Relaxed structures from a DFT study of gaseous CoFCl; name: chlorofluorocobalt

They can include metastable forms and fragments. An ion may have rearranged or come apart. Learned potentials proposed many of the starting structures.

The neutral form of CoFCl (1 Cl, 1 Co and 1 F atoms, quartet), relaxed in ωB97X-D3(BJ):
3
pbc="F F F"
Co -0.057 0.068 0.085
F -0.863 1.049 1.283
Cl 0.92 -1.118 -1.368

The cation of CoFCl (1 Cl, 1 Co and 1 F atoms, charge +1, quintet), relaxed in ωB97X-D3(BJ):
3
pbc="F F F"
Co -0.054 0.064 0.075
F -0.836 1.01 1.216
Cl 0.89 -1.073 -1.292

The anion of CoFCl (1 Cl, 1 Co and 1 F atoms, charge -1, triplet), relaxed in ωB97X-D3(BJ):
3
pbc="F F F"
Co -0.053 0.062 0.082
F -0.918 1.027 1.369
Cl 0.971 -1.089 -1.451
